Relaxed structures from a DFT study of these cases:
- tetrakis(dimethylamido)zirconium adsorbed on a full inhibitor layer of butanethiol (bound by BuSH → C4H9S* + ½ H2; 5.6 per nm²) on bare TiN(100)
- the reaction Zr(NMe2)4 → C8H23N4Zr* + H* (by C-H scission, on the surface's metal atoms; Zr(NMe2)4 = tetrakis(dimethylamido)zirconium) at a full inhibitor layer of butanethiol (bound by BuSH → C4H9S* + ½ H2; 5.6 per nm²) on bare TiN(100)
- the reaction [C4H9S]* + Zr(NMe2)4 → NMe2* + [C4H9S]Zr(NMe2)3 (Zr(NMe2)4 = tetrakis(dimethylamido)zirconium) at a full inhibitor layer of butanethiol (bound by BuSH → C4H9S* + ½ H2; 5.6 per nm²) on bare TiN(100)
- tetrakis(dimethylamido)zirconium adsorbed on a full inhibitor layer of butanethiol (bound by BuSH → C4H9S* + ½ H2; 5.6 per nm²), less one molecule per cell, on bare TiN(100)
- the reaction [C4H9S]* + Zr(NMe2)4 → NMe2* + [C4H9S]Zr(NMe2)3 (Zr(NMe2)4 = tetrakis(dimethylamido)zirconium) at a full inhibitor layer of butanethiol (bound by BuSH → C4H9S* + ½ H2; 5.6 per nm²), less one molecule per cell, on bare TiN(100)

They can include metastable forms and reference structures, such as a clean host or a free molecule. Learned potentials proposed many of the starting structures, and made any amorphous part.

A slab (C44H105N84S9Ti80Zr), relaxed in r2SCAN+rVV10 with the first 80 atoms held:
323
Lattice="13.3585 0 0 0 13.3585 0 0 0 32.5" pbc="T T F"
N 0 0 6
N 6.679 0 6
Ti 4.676 0.668 6
Ti 11.355 0.668 6
N 2.672 1.336 6
N 9.351 1.336 6
Ti 0.668 2.004 6
Ti 7.347 2.004 6
N 5.343 2.672 6
N 12.023 2.672 6
Ti 3.34 3.34 6
Ti 10.019 3.34 6
N 1.336 4.008 6
N 8.015 4.008 6
Ti 6.011 4.676 6
Ti 12.691 4.676 6
N 4.008 5.343 6
N 10.687 5.343 6
Ti 2.004 6.011 6
Ti 8.683 6.011 6
N 0 6.679 6
N 6.679 6.679 6
Ti 4.676 7.347 6
Ti 11.355 7.347 6
N 2.672 8.015 6
N 9.351 8.015 6
Ti 0.668 8.683 6
Ti 7.347 8.683 6
N 5.343 9.351 6
N 12.023 9.351 6
Ti 3.34 10.019 6
Ti 10.019 10.019 6
N 1.336 10.687 6
N 8.015 10.687 6
Ti 6.011 11.355 6
Ti 12.691 11.355 6
N 4.008 12.023 6
N 10.687 12.023 6
Ti 2.004 12.691 6
Ti 8.683 12.691 6
Ti 0 0 8.112
Ti 6.679 0 8.112
N 4.676 0.668 8.112
N 11.355 0.668 8.112
Ti 2.672 1.336 8.112
Ti 9.351 1.336 8.112
N 0.668 2.004 8.112
N 7.347 2.004 8.112
Ti 5.343 2.672 8.112
Ti 12.023 2.672 8.112
N 3.34 3.34 8.112
N 10.019 3.34 8.112
Ti 1.336 4.008 8.112
Ti 8.015 4.008 8.112
N 6.011 4.676 8.112
N 12.691 4.676 8.112
Ti 4.008 5.343 8.112
Ti 10.687 5.343 8.112
N 2.004 6.011 8.112
N 8.683 6.011 8.112
Ti 0 6.679 8.112
Ti 6.679 6.679 8.112
N 4.676 7.347 8.112
N 11.355 7.347 8.112
Ti 2.672 8.015 8.112
Ti 9.351 8.015 8.112
N 0.668 8.683 8.112
N 7.347 8.683 8.112
Ti 5.343 9.351 8.112
Ti 12.023 9.351 8.112
N 3.34 10.019 8.112
N 10.019 10.019 8.112
Ti 1.336 10.687 8.112
Ti 8.015 10.687 8.112
N 6.011 11.355 8.112
N 12.691 11.355 8.112
Ti 4.008 12.023 8.112
Ti 10.687 12.023 8.112
N 2.004 12.691 8.112
N 8.683 12.691 8.112
Ti 4.694 0.655 10.212
Ti 11.374 0.672 10.218
N 2.678 1.337 10.233
Ti 0.652 1.997 10.208
Ti 7.364 2.023 10.243
Ti 10.023 3.32 10.248
Ti 5.996 4.662 10.244
Ti 12.7 4.686 10.223
N 10.681 5.346 10.241
Ti 1.981 6.005 10.24
Ti 8.664 6.024 10.211
Ti 4.682 7.335 10.241
Ti 11.337 7.372 10.221
Ti 0.678 8.689 10.224
Ti 7.329 8.678 10.237
Ti 3.331 10 10.232
Ti 10.024 10.034 10.221
Ti 12.676 11.344 10.231
Ti 6.027 11.358 10.223
Ti 2.019 12.666 10.203
Ti 8.675 12.7 10.246
N 6.686 0.013 10.269
N 9.362 1.331 10.279
N 5.342 2.666 10.271
N 12.026 2.681 10.26
Ti 3.339 3.362 10.255
N 1.329 4.001 10.274
N 8.016 4.015 10.277
N 3.993 5.346 10.281
N 6.672 6.668 10.274
N 13.344 6.692 10.266
N 2.674 7.998 10.274
N 9.337 8.032 10.261
N 5.336 9.353 10.27
N 12.025 9.35 10.264
N 1.331 10.686 10.264
N 8.02 10.684 10.269
N 4.019 12.004 10.256
N 10.683 12.037 10.268
N 0.012 13.341 10.261
N 4.622 0.62 12.243
N 11.447 0.695 12.248
Ti 2.692 1.334 12.211
N 0.714 1.936 12.24
Ti 10.678 5.347 12.222
N 8.725 6.055 12.241
N 2.079 12.698 12.223
N 7.419 2.038 12.302
N 5.94 4.641 12.31
N 12.651 4.743 12.289
N 1.907 5.981 12.297
N 11.276 7.341 12.279
N 4.725 7.372 12.276
N 0.718 8.71 12.264
N 7.277 8.653 12.295
N 3.275 9.98 12.293
N 10.077 10.059 12.253
N 12.632 11.329 12.298
N 6.073 11.386 12.255
N 8.622 12.668 12.299
Ti 6.666 0.043 12.367
Ti 9.391 1.333 12.388
Ti 5.344 2.668 12.384
Ti 12.062 2.666 12.373
N 3.324 3.327 12.441
N 10.037 3.346 12.423
Ti 1.276 3.999 12.366
Ti 8.024 4.023 12.392
Ti 3.972 5.334 12.399
Ti 6.692 6.646 12.378
Ti 13.325 6.723 12.367
Ti 2.685 7.982 12.371
Ti 9.329 8.057 12.365
Ti 12.032 9.339 12.374
Ti 5.337 9.368 12.378
Ti 1.332 10.707 12.37
Ti 8.026 10.682 12.371
Ti 4.032 11.98 12.355
Ti 10.686 12.054 12.377
Ti 0.036 13.318 12.366
S 10.289 0.109 14.503
S 6.022 1.486 14.53
S 13.315 2.992 14.529
S 7.677 5.409 14.545
S 3.583 6.691 14.533
S 12.912 8.161 14.545
S 8.926 9.481 14.503
S 4.924 10.794 14.515
S 0.975 12.17 14.492
H 3.868 0.416 14.709
H 12.016 4.968 14.928
H 8.092 12.633 15.023
H 1.371 5.916 15.121
H 2.746 9.957 15.148
H 5.534 4.563 15.248
H 10.703 7.428 15.229
H 6.747 8.668 15.16
H 12.145 11.456 15.216
H 10.395 3.173 15.27
C 4.534 0.934 15.413
H 3.421 2.782 15.384
C 12.305 4.108 15.545
C 8.987 12.87 15.611
C 2.319 6.018 15.662
C 11.658 7.592 15.742
C 7.7 8.83 15.677
C 3.696 10.112 15.672
C 13.108 11.612 15.713
C 6.487 4.742 15.756
H 2.641 5.017 15.963
H 8.063 7.851 15.999
H 4.061 9.126 15.972
H 4.852 0.176 16.132
C 3.788 2.055 16.121
C 11.076 3.393 16.099
H 6.869 3.772 16.083
H 11.999 6.631 16.128
H 0.086 10.641 16.083
H 9.333 11.932 16.052
H 1.941 0.972 16.245
H 8.369 1.48 16.179
H 12.943 4.483 16.35
H 12.668 0.231 16.424
H 11.384 2.421 16.5
H 1.799 7.904 16.53
H 11.079 9.511 16.525
H 7.087 10.71 16.511
H 5.934 6.649 16.565
H 3.039 11.952 16.559
C 8.655 0.545 16.674
H 4.474 2.596 16.782
H 10.061 5.166 16.806
C 12.983 12.626 16.841
C 2.618 1.496 16.926
C 6.301 5.686 16.933
C 2.161 6.93 16.871
C 11.495 8.569 16.897
C 7.524 9.77 16.86
C 3.506 11.016 16.881
H 6.733 12.994 16.937
H 1.437 3.3 16.999
C 10.338 4.176 17.184
H 9.544 0.765 17.277
H 3.147 7.098 17.318
H 12.485 8.8 17.309
H 8.509 10.014 17.276
H 4.488 11.277 17.296
H 0.611 12.787 17.291
H 9.393 3.659 17.39
H 7.275 5.873 17.404
H 4.359 4.956 17.502
H 0.222 6.251 17.487
H 5.661 8.945 17.549
H 11.025 11.996 17.472
C 7.511 0.08 17.568
H 3.001 0.743 17.626
H 9.616 7.787 17.601
H 1.671 10.119 17.553
H 6.572 2.015 17.721
C 1.849 2.561 17.689
C 1.216 6.372 17.929
C 12.007 12.182 17.923
C 5.33 5.142 17.977
C 10.612 8.003 18.004
C 6.654 9.168 17.957
C 2.659 10.36 17.965
H 1.013 2.128 18.245
H 1.546 5.37 18.224
H 3.11 9.401 18.243
H 7.862 12.635 18.225
H 5.685 4.169 18.337
H 12.053 4.873 18.344
H 11.022 7.042 18.332
H 7.077 8.205 18.263
H 12.336 11.223 18.34
C 6.918 1.216 18.384
H 2.494 3.083 18.402
C 11.134 4.297 18.478
H 11.552 0.818 18.638
H 11.422 3.31 18.85
H 4.774 7.061 18.829
H 0.754 8.257 18.903
H 10.1 9.912 18.91
H 6.085 11.037 18.911
H 6.065 0.893 18.985
H 2.05 12.19 18.966
C 11.875 13.211 19.038
H 7.654 1.647 19.067
C 5.149 6.089 19.157
C 1.113 7.259 19.163
C 10.497 8.937 19.202
C 6.525 10.071 19.175
C 2.506 11.226 19.206
H 10.552 4.787 19.261
H 12.833 0.01 19.541
H 8.024 3.899 19.571
H 2.088 7.376 19.644
H 7.506 10.267 19.615
H 6.099 6.266 19.668
H 11.477 9.107 19.658
H 3.48 11.428 19.659
H 3.992 0.646 19.824
H 11.147 12.902 19.792
H 4.443 5.688 19.887
H 0.425 6.836 19.899
H 5.897 9.617 19.945
H 9.693 2.109 20.05
H 9.839 8.523 19.969
H 1.882 10.74 19.96
H 4.12 3.161 20.079
C 7.884 3.995 20.661
H 6.848 4.311 20.826
H 7.279 13.077 20.795
C 4.149 0.571 20.913
H 8.535 4.817 21
C 9.512 2.299 21.121
H 4.698 13.004 21.106
C 4.175 2.949 21.16
H 3.15 0.465 21.366
N 4.863 1.709 21.437
N 8.165 2.763 21.362
H 10.263 3.036 21.442
H 3.142 2.939 21.543
H 4.684 3.795 21.637
H 8.565 12.15 21.574
H 9.701 1.369 21.663
H 6.881 11.597 21.675
C 7.524 12.488 21.693
Zr 6.683 1.797 22.429
N 7.336 13.277 22.893
N 6.401 2.892 24.147
H 8.163 4.022 24.124
H 8.72 12.233 24.102
C 7.668 12.554 24.097
H 7.053 11.648 24.206
H 4.522 1.99 24.428
C 7.255 3.909 24.719
H 6.75 4.887 24.759
C 5.167 2.743 24.893
H 4.599 3.685 24.937
H 7.502 13.184 24.971
H 7.551 3.66 25.748
H 5.353 2.427 25.93

A slab (C44H105N84S9Ti80Zr), relaxed in r2SCAN+rVV10 with the first 80 atoms held:
323
Lattice="13.3585 0 0 0 13.3585 0 0 0 32.5" pbc="T T F"
N 0 0 6
N 6.679 0 6
Ti 4.676 0.668 6
Ti 11.355 0.668 6
N 2.672 1.336 6
N 9.351 1.336 6
Ti 0.668 2.004 6
Ti 7.347 2.004 6
N 5.343 2.672 6
N 12.023 2.672 6
Ti 3.34 3.34 6
Ti 10.019 3.34 6
N 1.336 4.008 6
N 8.015 4.008 6
Ti 6.011 4.676 6
Ti 12.691 4.676 6
N 4.008 5.343 6
N 10.687 5.343 6
Ti 2.004 6.011 6
Ti 8.683 6.011 6
N 0 6.679 6
N 6.679 6.679 6
Ti 4.676 7.347 6
Ti 11.355 7.347 6
N 2.672 8.015 6
N 9.351 8.015 6
Ti 0.668 8.683 6
Ti 7.347 8.683 6
N 5.343 9.351 6
N 12.023 9.351 6
Ti 3.34 10.019 6
Ti 10.019 10.019 6
N 1.336 10.687 6
N 8.015 10.687 6
Ti 6.011 11.355 6
Ti 12.691 11.355 6
N 4.008 12.023 6
N 10.687 12.023 6
Ti 2.004 12.691 6
Ti 8.683 12.691 6
Ti 0 0 8.112
Ti 6.679 0 8.112
N 4.676 0.668 8.112
N 11.355 0.668 8.112
Ti 2.672 1.336 8.112
Ti 9.351 1.336 8.112
N 0.668 2.004 8.112
N 7.347 2.004 8.112
Ti 5.343 2.672 8.112
Ti 12.023 2.672 8.112
N 3.34 3.34 8.112
N 10.019 3.34 8.112
Ti 1.336 4.008 8.112
Ti 8.015 4.008 8.112
N 6.011 4.676 8.112
N 12.691 4.676 8.112
Ti 4.008 5.343 8.112
Ti 10.687 5.343 8.112
N 2.004 6.011 8.112
N 8.683 6.011 8.112
Ti 0 6.679 8.112
Ti 6.679 6.679 8.112
N 4.676 7.347 8.112
N 11.355 7.347 8.112
Ti 2.672 8.015 8.112
Ti 9.351 8.015 8.112
N 0.668 8.683 8.112
N 7.347 8.683 8.112
Ti 5.343 9.351 8.112
Ti 12.023 9.351 8.112
N 3.34 10.019 8.112
N 10.019 10.019 8.112
Ti 1.336 10.687 8.112
Ti 8.015 10.687 8.112
N 6.011 11.355 8.112
N 12.691 11.355 8.112
Ti 4.008 12.023 8.112
Ti 10.687 12.023 8.112
N 2.004 12.691 8.112
N 8.683 12.691 8.112
Ti 4.695 0.656 10.212
Ti 11.374 0.671 10.219
N 2.678 1.336 10.234
Ti 0.653 1.998 10.208
Ti 7.362 2.022 10.244
Ti 10.022 3.321 10.247
Ti 5.997 4.662 10.244
Ti 12.7 4.685 10.222
N 10.681 5.346 10.24
Ti 1.982 6.005 10.24
Ti 8.664 6.024 10.211
Ti 4.681 7.335 10.241
Ti 11.338 7.372 10.221
Ti 0.677 8.689 10.226
Ti 7.329 8.679 10.237
Ti 3.332 10.001 10.232
Ti 10.024 10.033 10.222
Ti 12.678 11.345 10.231
Ti 6.027 11.358 10.224
Ti 2.018 12.666 10.203
Ti 8.675 12.701 10.245
N 6.686 0.012 10.269
N 9.361 1.332 10.279
N 5.342 2.667 10.272
N 12.025 2.68 10.261
Ti 3.339 3.361 10.255
N 1.329 4.002 10.274
N 8.016 4.014 10.277
N 3.994 5.345 10.281
N 6.671 6.67 10.273
N 13.344 6.691 10.266
N 2.673 8 10.273
N 9.337 8.031 10.262
N 5.336 9.352 10.27
N 12.024 9.351 10.264
N 1.331 10.684 10.264
N 8.019 10.685 10.268
N 4.019 12.005 10.256
N 10.684 12.035 10.268
N 0.012 13.342 10.261
N 4.622 0.62 12.245
N 11.447 0.695 12.247
Ti 2.691 1.334 12.212
N 0.713 1.936 12.24
Ti 10.678 5.347 12.222
N 8.725 6.055 12.241
N 2.078 12.699 12.225
N 7.419 2.038 12.303
N 5.942 4.642 12.311
N 12.651 4.743 12.289
N 1.908 5.982 12.296
N 11.277 7.341 12.279
N 4.725 7.372 12.278
N 0.717 8.709 12.268
N 7.277 8.653 12.295
N 3.275 9.98 12.293
N 10.076 10.058 12.255
N 12.632 11.329 12.298
N 6.072 11.386 12.258
N 8.621 12.669 12.298
Ti 6.666 0.042 12.369
Ti 9.391 1.334 12.388
Ti 5.345 2.667 12.385
Ti 12.062 2.667 12.373
N 3.324 3.328 12.443
N 10.038 3.346 12.423
Ti 1.277 4 12.366
Ti 8.022 4.024 12.393
Ti 3.973 5.334 12.4
Ti 6.692 6.646 12.378
Ti 13.324 6.723 12.368
Ti 2.685 7.981 12.371
Ti 9.328 8.059 12.367
Ti 12.032 9.338 12.376
Ti 5.336 9.369 12.379
Ti 1.332 10.707 12.371
Ti 8.025 10.682 12.372
Ti 4.031 11.98 12.356
Ti 10.686 12.053 12.377
Ti 0.036 13.318 12.367
S 10.294 0.107 14.499
S 6.028 1.481 14.534
S 13.314 2.993 14.532
S 7.679 5.414 14.548
S 3.582 6.68 14.538
S 8.917 9.489 14.508
S 4.918 10.792 14.52
S 0.971 12.171 14.497
S 12.902 8.162 14.554
H 3.877 0.405 14.732
H 12.018 4.971 14.931
H 8.095 12.645 15.042
H 1.369 5.909 15.119
H 2.742 9.95 15.147
H 10.684 7.457 15.234
H 6.736 8.687 15.173
H 12.137 11.47 15.22
H 10.395 3.179 15.282
H 5.54 4.57 15.262
C 4.55 0.923 15.431
H 3.416 2.758 15.409
C 12.308 4.113 15.55
C 8.998 12.876 15.618
C 2.317 6.001 15.662
C 11.641 7.6 15.748
C 7.691 8.844 15.687
C 3.691 10.101 15.673
C 13.102 11.615 15.717
C 6.496 4.746 15.764
H 2.633 4.996 15.957
H 8.05 7.864 16.01
H 4.057 9.113 15.967
H 4.876 0.165 16.147
C 3.811 2.045 16.146
C 11.08 3.398 16.107
H 6.879 3.774 16.088
H 11.964 6.631 16.128
H 0.073 10.64 16.082
H 9.343 11.938 16.06
H 8.402 1.494 16.175
H 2.001 0.911 16.342
H 12.674 0.234 16.436
H 12.948 4.488 16.352
H 11.39 2.426 16.507
H 1.833 7.892 16.538
H 11.095 9.524 16.542
H 7.089 10.729 16.52
H 5.938 6.648 16.584
H 3.041 11.937 16.58
C 8.694 0.564 16.676
H 4.508 2.603 16.78
H 10.055 5.165 16.818
C 12.986 12.625 16.85
C 6.318 5.687 16.945
C 2.162 6.905 16.877
C 11.492 8.572 16.91
C 7.523 9.787 16.87
C 3.495 10.992 16.893
C 2.669 1.487 16.991
H 1.415 3.241 16.987
H 6.765 13.044 17.009
C 10.345 4.178 17.197
H 9.598 0.786 17.255
H 3.144 7.041 17.345
H 12.484 8.782 17.329
H 8.51 10.027 17.283
H 4.472 11.236 17.328
H 0.615 12.779 17.298
H 9.406 3.653 17.413
H 7.295 5.881 17.407
H 4.39 4.934 17.531
H 0.186 6.305 17.451
H 1.64 10.103 17.515
H 11.026 12.003 17.484
C 7.572 0.123 17.607
H 9.595 7.819 17.598
H 5.657 8.976 17.57
H 3.084 0.78 17.721
C 1.874 2.564 17.71
H 6.649 2.063 17.761
C 1.179 6.366 17.909
C 2.623 10.321 17.949
C 12.01 12.182 17.933
C 5.364 5.127 17.996
C 10.592 8.016 18.009
C 6.655 9.191 17.972
H 1.457 5.343 18.183
H 3.058 9.35 18.21
H 1.071 2.133 18.314
H 5.735 4.155 18.344
H 12.057 4.905 18.343
H 10.983 7.047 18.336
H 7.072 8.226 18.277
H 12.338 11.221 18.345
H 7.932 12.679 18.264
C 7.033 1.284 18.426
H 2.513 3.155 18.373
C 11.15 4.313 18.484
H 11.567 0.818 18.657
H 11.458 3.33 18.852
H 4.794 7.029 18.877
H 0.786 8.245 18.927
H 10.11 9.932 18.919
H 6.109 11.068 18.928
H 7.814 1.731 19.045
H 2.05 12.144 18.984
H 6.222 0.984 19.093
C 11.887 13.208 19.052
C 5.186 6.058 19.189
C 1.098 7.225 19.166
C 10.483 8.946 19.211
C 6.542 10.099 19.189
C 2.46 11.156 19.21
H 10.565 4.792 19.273
H 12.848 0 19.553
H 7.529 10.287 19.62
H 4.369 2.677 19.742
H 8.043 3.984 19.709
H 6.141 6.24 19.69
H 2.072 7.287 19.66
H 11.461 9.093 19.679
H 3.424 11.304 19.702
H 4.336 0.164 19.831
H 11.16 12.899 19.807
H 4.494 5.64 19.923
H 0.384 6.814 19.882
H 1.791 10.672 19.926
H 9.807 8.543 19.969
H 5.917 9.651 19.967
H 9.764 2.168 20.097
C 4.324 2.632 20.843
C 7.942 4.027 20.808
C 4.358 0.247 20.931
H 7.574 13.056 20.868
H 6.916 4.344 21.027
H 3.26 2.656 21.128
C 9.582 2.32 21.174
H 4.781 3.551 21.23
H 8.612 4.826 21.165
H 3.31 0.186 21.268
H 4.884 12.731 21.322
N 4.995 1.465 21.368
N 8.233 2.761 21.439
H 10.327 3.054 21.519
H 9.784 1.374 21.685
H 7.207 11.548 21.713
H 8.862 12.198 21.724
C 7.797 12.474 21.778
Zr 6.755 1.712 22.44
N 7.486 13.238 22.969
N 6.288 2.817 24.114
H 8.081 3.897 24.203
H 7.179 11.583 24.245
C 7.758 12.517 24.188
H 4.369 1.979 24.261
H 8.821 12.245 24.272
H 4.457 3.685 24.738
C 7.125 3.824 24.729
H 6.649 4.817 24.707
C 4.995 2.723 24.761
H 7.496 13.133 25.05
H 5.089 2.431 25.818
H 7.335 3.59 25.784

A slab (C44H105N84S9Ti80Zr), relaxed in r2SCAN+rVV10 with the first 80 atoms held:
323
Lattice="13.3585 0 0 0 13.3585 0 0 0 32.5" pbc="T T F"
N 0 0 6
N 6.679 0 6
Ti 4.676 0.668 6
Ti 11.355 0.668 6
N 2.672 1.336 6
N 9.351 1.336 6
Ti 0.668 2.004 6
Ti 7.347 2.004 6
N 5.343 2.672 6
N 12.023 2.672 6
Ti 3.34 3.34 6
Ti 10.019 3.34 6
N 1.336 4.008 6
N 8.015 4.008 6
Ti 6.011 4.676 6
Ti 12.691 4.676 6
N 4.008 5.343 6
N 10.687 5.343 6
Ti 2.004 6.011 6
Ti 8.683 6.011 6
N 0 6.679 6
N 6.679 6.679 6
Ti 4.676 7.347 6
Ti 11.355 7.347 6
N 2.672 8.015 6
N 9.351 8.015 6
Ti 0.668 8.683 6
Ti 7.347 8.683 6
N 5.343 9.351 6
N 12.023 9.351 6
Ti 3.34 10.019 6
Ti 10.019 10.019 6
N 1.336 10.687 6
N 8.015 10.687 6
Ti 6.011 11.355 6
Ti 12.691 11.355 6
N 4.008 12.023 6
N 10.687 12.023 6
Ti 2.004 12.691 6
Ti 8.683 12.691 6
Ti 0 0 8.112
Ti 6.679 0 8.112
N 4.676 0.668 8.112
N 11.355 0.668 8.112
Ti 2.672 1.336 8.112
Ti 9.351 1.336 8.112
N 0.668 2.004 8.112
N 7.347 2.004 8.112
Ti 5.343 2.672 8.112
Ti 12.023 2.672 8.112
N 3.34 3.34 8.112
N 10.019 3.34 8.112
Ti 1.336 4.008 8.112
Ti 8.015 4.008 8.112
N 6.011 4.676 8.112
N 12.691 4.676 8.112
Ti 4.008 5.343 8.112
Ti 10.687 5.343 8.112
N 2.004 6.011 8.112
N 8.683 6.011 8.112
Ti 0 6.679 8.112
Ti 6.679 6.679 8.112
N 4.676 7.347 8.112
N 11.355 7.347 8.112
Ti 2.672 8.015 8.112
Ti 9.351 8.015 8.112
N 0.668 8.683 8.112
N 7.347 8.683 8.112
Ti 5.343 9.351 8.112
Ti 12.023 9.351 8.112
N 3.34 10.019 8.112
N 10.019 10.019 8.112
Ti 1.336 10.687 8.112
Ti 8.015 10.687 8.112
N 6.011 11.355 8.112
N 12.691 11.355 8.112
Ti 4.008 12.023 8.112
Ti 10.687 12.023 8.112
N 2.004 12.691 8.112
N 8.683 12.691 8.112
Ti 4.689 0.65 10.223
Ti 11.378 0.678 10.226
N 2.671 1.338 10.246
Ti 0.633 1.996 10.226
Ti 7.355 2.018 10.229
Ti 10.036 3.312 10.248
Ti 3.352 3.351 10.247
N 1.335 4.002 10.246
Ti 5.996 4.661 10.239
Ti 12.689 4.673 10.219
N 10.681 5.342 10.237
Ti 1.987 6.02 10.219
Ti 8.668 6.02 10.21
Ti 4.686 7.338 10.234
Ti 11.345 7.364 10.215
Ti 0.678 8.692 10.224
Ti 7.329 8.677 10.229
Ti 3.33 10.005 10.236
Ti 10.028 10.03 10.217
Ti 6.024 11.357 10.222
Ti 12.681 11.356 10.237
Ti 2.014 12.676 10.214
Ti 8.675 12.695 10.244
N 6.683 0.007 10.264
N 9.359 1.327 10.277
N 5.343 2.661 10.278
N 12.023 2.679 10.255
N 8.019 4.013 10.274
N 3.996 5.345 10.271
N 6.674 6.666 10.268
N 13.346 6.688 10.257
N 2.675 8.005 10.27
N 9.34 8.027 10.256
N 5.335 9.353 10.266
N 12.028 9.351 10.266
N 1.331 10.691 10.27
N 8.02 10.68 10.268
N 4.015 12.007 10.266
N 10.685 12.035 10.269
N 0.012 13.348 10.273
N 11.431 0.693 12.235
Ti 2.68 1.34 12.231
Ti 1.317 4.013 12.246
Ti 10.684 5.343 12.22
N 8.73 6.048 12.246
N 10.081 10.055 12.246
N 2.073 12.701 12.244
N 4.626 0.626 12.288
N 7.411 2.039 12.264
N 5.937 4.635 12.292
N 12.685 4.717 12.315
N 1.916 5.987 12.264
N 11.28 7.331 12.262
N 4.725 7.372 12.279
N 7.277 8.648 12.287
N 0.719 8.713 12.267
N 3.273 9.981 12.291
N 12.634 11.328 12.307
N 6.069 11.381 12.26
N 8.612 12.655 12.29
Ti 6.674 0.024 12.387
Ti 9.371 1.323 12.376
N 0.689 1.994 12.366
Ti 5.346 2.642 12.374
N 3.331 3.333 12.431
N 10.021 3.343 12.395
Ti 8.015 4.027 12.383
Ti 3.992 5.338 12.382
Ti 6.692 6.649 12.374
Ti 13.338 6.707 12.365
Ti 2.677 7.98 12.365
Ti 9.331 8.043 12.358
Ti 12.035 9.321 12.359
Ti 5.335 9.36 12.379
Ti 1.326 10.715 12.374
Ti 8.031 10.671 12.365
Ti 4.032 11.983 12.364
Ti 10.69 12.043 12.386
Ti 0.036 13.333 12.398
Ti 12.062 2.676 12.496
S 10.285 0.055 14.469
S 6.376 1.37 14.547
S 7.591 5.413 14.516
S 3.547 6.634 14.515
S 12.928 7.973 14.524
S 8.971 9.408 14.488
S 4.951 10.71 14.521
S 0.916 12.208 14.549
S 12.355 2.815 14.86
H 10.757 7.007 14.956
H 9.965 2.786 15.069
H 10.567 4.437 15.083
H 1.38 5.687 15.052
H 12.17 11.18 15.129
H 5.406 4.609 15.153
H 6.77 8.687 15.159
H 2.803 9.868 15.277
H 8.165 12.617 15.335
H 4.308 0.534 15.529
C 10.748 3.43 15.479
C 11.689 7.097 15.531
C 2.322 5.825 15.596
C 6.353 4.758 15.683
H 12.075 6.088 15.716
C 7.743 8.76 15.657
C 3.797 9.972 15.727
C 12.903 11.79 15.67
C 9.193 12.669 15.711
H 2.715 4.832 15.841
C 5.353 0.605 15.852
H 8.05 7.746 15.917
H 4.165 8.964 15.935
H 9.543 11.645 15.861
H 12.421 12.743 15.903
H 6.708 3.78 16.009
H 5.714 12.938 15.968
H 5.773 6.657 16.487
H 1.587 7.572 16.601
H 11.073 8.834 16.61
H 7.254 10.622 16.606
H 0.266 10.058 16.719
C 11.433 7.827 16.84
H 3.187 11.73 16.801
H 8.84 1.094 16.851
H 8.972 4.803 16.896
C 6.182 5.71 16.855
C 2.106 6.643 16.863
C 7.664 9.646 16.889
C 13.336 11.091 16.946
C 9.283 0.105 17.005
H 1.512 2.956 16.958
H 8.523 3.124 17.003
C 10.634 3.454 16.993
C 3.745 10.807 16.999
H 4.971 2.332 17.082
H 10.341 0.272 17.243
H 2.327 1.407 17.16
C 5.481 1.367 17.165
H 9.486 6.997 17.183
H 6.539 1.595 17.347
H 7.167 5.938 17.277
H 3.083 6.938 17.263
H 8.678 9.827 17.264
H 4.761 11.114 17.268
H 10.854 2.462 17.395
C 9.224 3.867 17.401
H 11.383 4.133 17.417
H 12.385 7.938 17.371
H 0.865 11.585 17.357
H 12.846 1.855 17.598
H 4.29 4.967 17.578
H 0.34 5.625 17.589
H 5.817 8.828 17.599
H 11.303 10.71 17.56
C 2.037 2.327 17.692
C 10.431 7.101 17.726
C 1.341 5.895 17.949
H 10.79 6.083 17.904
H 2.146 9.676 17.909
H 7.564 12.57 17.932
H 0.258 0.321 18.026
H 2.951 2.842 17.999
C 5.292 5.175 17.971
C 6.823 9.019 17.989
C 12.226 11.112 17.994
H 3.899 0.293 18.166
H 1.845 4.945 18.155
H 7.241 8.039 18.237
C 3.132 10.063 18.181
C 8.613 12.764 18.178
H 5.684 4.217 18.331
H 9.077 11.783 18.322
H 12.004 12.153 18.256
C 4.936 0.584 18.355
C 0.01 1.325 18.404
H 3.746 9.184 18.408
H 5.496 13.006 18.449
N 1.2 2.041 18.832
H 4.856 7.139 18.779
C 9.019 4.011 18.901
H 9.899 8.832 18.928
H 12.734 9.277 19.016
H 6.304 10.845 19.044
H 7.968 4.197 19.14
C 5.206 6.165 19.126
H 0.68 7.624 19.087
C 10.187 7.786 19.063
H 12.656 1.19 19.234
C 1.241 6.699 19.238
C 12.596 10.333 19.246
H 2.41 11.826 19.219
H 9.602 4.84 19.306
C 6.735 9.863 19.252
H 8.223 1.181 19.352
H 9.327 3.109 19.433
C 3.022 10.941 19.42
C 8.703 0.207 19.466
H 4.401 2.263 19.61
H 6.19 6.317 19.58
H 2.236 6.981 19.594
H 9.388 7.292 19.622
H 9.747 0.385 19.744
C 5.016 1.363 19.658
H 11.931 3.581 19.661
H 11.085 7.77 19.685
H 7.725 10.025 19.686
H 0.174 10.698 19.671
H 4.005 11.296 19.74
H 6.042 1.67 19.874
H 4.528 5.83 19.908
H 0.754 6.121 20.025
H 6.112 9.38 20.008
H 11.825 10.405 20.015
H 11.954 5.285 20.131
H 2.571 10.403 20.256
H 8.218 13.049 20.298
H 0.54 12.727 20.392
H 4.656 0.772 20.503
C 11.996 4.253 20.522
H 2.902 4.461 20.459
Zr 1.083 2.403 20.865
H 4.475 3.927 21.077
H 11.087 4.104 21.126
N 13.195 4.007 21.286
H 12.404 12.566 21.329
C 3.425 4.099 21.358
C 0.115 12.824 21.394
N 0.321 0.799 21.9
N 2.799 2.901 21.859
H 0.594 12.063 22.029
H 3.409 4.924 22.089
H 13.249 5.928 22.171
C 13.268 4.862 22.449
H 4.518 2.101 22.785
C 3.471 2.358 23.012
H 0.83 4.679 23.006
H 12.419 4.698 23.132
H 12.03 0.804 23.232
C 13.117 0.984 23.219
H 2.966 1.451 23.349
H 13.285 2.006 23.571
H 3.49 3.072 23.85
H 0.212 0.3 23.952
